Relaxed structures from a DFT study of Si3Ge (P-4m2) with Sn on 12.5% of the Ge sites (1.5×10²¹ cm⁻³); ordered alloy, periodic array of neutral dopants, at the undoped r2SCAN lattice

They can include metastable forms, forms that only their symmetry keeps from distorting, and reference structures, such as a clean host or a free molecule. Many lattices were held, and may come from another functional.

A doped cell (Ge7SnSi24), relaxed in r2SCAN on the undoped crystal's lattice:
{"group": "I-42m", "cell": {"a": 10.99, "c": 10.985}, "sites": [["Ge", "2b", 0, 0, 0.5], ["Ge", "4c", 0, 0.5, 0], ["Ge", "8i", 0.2481, 0.2481, 0.4998], ["Si", "8i", 0.124, 0.124, 0.6274], ["Si", "8i", 0.1319, 0.1319, 0.1347], ["Si", "16j", 0.0003, 0.2519, 0.2521], ["Si", "16j", 0.1237, 0.3751, 0.8733], ["Sn", "2a", 0, 0, 0]]}
